Relaxed crystal structures

CsSrCl3 (Im-3), relaxed in r2SCAN:
{"group": "Im-3", "cell": {"a": 11.289}, "sites": [["Cs", "2a", 0, 0, 0], ["Cs", "6b", 0, 0.5, 0.5], ["Sr", "8c", 0.25, 0.25, 0.25], ["Cl", "24g", 0, 0.276, 0.2199]]}

Cs3GaCl6 (F-43m), relaxed in r2SCAN:
{"group": "F-43m", "cell": {"a": 14.088}, "sites": [["Cs", "24f", 0.2512, 0, 0], ["Ga", "4c", 0.25, 0.25, 0.25], ["Ga", "4d", 0.75, 0.75, 0.75], ["Cl", "24g", 0.0792, 0.25, 0.25], ["Cl", "16e", 0.8389, 0.8389, 0.8389], ["Cl", "4a", 0, 0, 0], ["Cl", "4b", 0.5, 0.5, 0.5]]}

Cs3TlCl6 (F-43m), relaxed in r2SCAN:
{"group": "F-43m", "cell": {"a": 14.395}, "sites": [["Cs", "24f", 0.2517, 0, 0], ["Tl", "4c", 0.25, 0.25, 0.25], ["Tl", "4d", 0.75, 0.75, 0.75], ["Cl", "24g", 0.0672, 0.25, 0.25], ["Cl", "16e", 0.8475, 0.8475, 0.8475], ["Cl", "4a", 0, 0, 0], ["Cl", "4b", 0.5, 0.5, 0.5]]}

Cs3GaICl5 (F-43m), relaxed in PBE:
{"group": "F-43m", "cell": {"a": 14.781}, "sites": [["Cs", "24f", 0.2492, 0, 0], ["Ga", "4c", 0.25, 0.25, 0.25], ["Ga", "4d", 0.75, 0.75, 0.75], ["Cl", "24g", 0.0845, 0.25, 0.25], ["Cl", "16e", 0.8361, 0.8361, 0.8361], ["I", "4a", 0, 0, 0], ["I", "4b", 0.5, 0.5, 0.5]]}

Cs3AlICl5 (F-43m), relaxed in PBE:
{"group": "F-43m", "cell": {"a": 14.739}, "sites": [["Cs", "24f", 0.2491, 0, 0], ["Al", "4c", 0.25, 0.25, 0.25], ["Al", "4d", 0.75, 0.75, 0.75], ["Cl", "24g", 0.0875, 0.25, 0.25], ["Cl", "16e", 0.8345, 0.8345, 0.8345], ["I", "4a", 0, 0, 0], ["I", "4b", 0.5, 0.5, 0.5]]}

Cs3TlICl5 (F-43m), relaxed in r2SCAN:
{"group": "F-43m", "cell": {"a": 14.813}, "sites": [["Cs", "24f", 0.2493, 0, 0], ["Tl", "4c", 0.25, 0.25, 0.25], ["Tl", "4d", 0.75, 0.75, 0.75], ["Cl", "24g", 0.0713, 0.25, 0.25], ["Cl", "16e", 0.8454, 0.8454, 0.8454], ["I", "4a", 0, 0, 0], ["I", "4b", 0.5, 0.5, 0.5]]}

CsBaCl3 (P213), relaxed in PBE:
{"group": "P2_13", "cell": {"a": 9.572}, "sites": [["Cs", "4a", 0.0839, 0.0839, 0.0839], ["Ba", "4a", 0.3651, 0.3651, 0.3651], ["Cl", "12b", 0.0653, 0.2449, 0.411]]}

CsHgCl3 (P213), relaxed in PBE:
{"group": "P2_13", "cell": {"a": 9.956}, "sites": [["Cs", "4a", 0.0508, 0.0508, 0.0508], ["Hg", "4a", 0.4704, 0.4704, 0.4704], ["Cl", "12b", 0.0099, 0.211, 0.3695]]}

Cs3AlBrCl5 (F-43m), relaxed in r2SCAN:
{"group": "F-43m", "cell": {"a": 14.204}, "sites": [["Cs", "24f", 0.25, 0, 0], ["Al", "4c", 0.25, 0.25, 0.25], ["Al", "4d", 0.75, 0.75, 0.75], ["Cl", "24g", 0.0831, 0.25, 0.25], ["Cl", "16e", 0.8368, 0.8368, 0.8368], ["Br", "4a", 0, 0, 0], ["Br", "4b", 0.5, 0.5, 0.5]]}

CsSrCl3 (P213), relaxed in r2SCAN:
{"group": "P2_13", "cell": {"a": 9.158}, "sites": [["Cs", "4a", 0.0785, 0.0785, 0.0785], ["Sr", "4a", 0.3716, 0.3716, 0.3716], ["Cl", "12b", 0.0962, 0.2245, 0.4317]]}

Cs3InCl6 (F-43m), relaxed in r2SCAN:
{"group": "F-43m", "cell": {"a": 14.316}, "sites": [["Cs", "24f", 0.251, 0, 0], ["In", "4c", 0.25, 0.25, 0.25], ["In", "4d", 0.75, 0.75, 0.75], ["Cl", "24g", 0.0715, 0.25, 0.25], ["Cl", "16e", 0.8451, 0.8451, 0.8451], ["Cl", "4a", 0, 0, 0], ["Cl", "4b", 0.5, 0.5, 0.5]]}

Cs3InCl6 (Fm-3m), relaxed in r2SCAN:
{"group": "Fm-3m", "cell": {"a": 11.485}, "sites": [["Cs", "8c", 0.25, 0.25, 0.25], ["Cs", "4a", 0, 0, 0], ["In", "4b", 0.5, 0.5, 0.5], ["Cl", "24e", 0.2806, 0, 0]]}
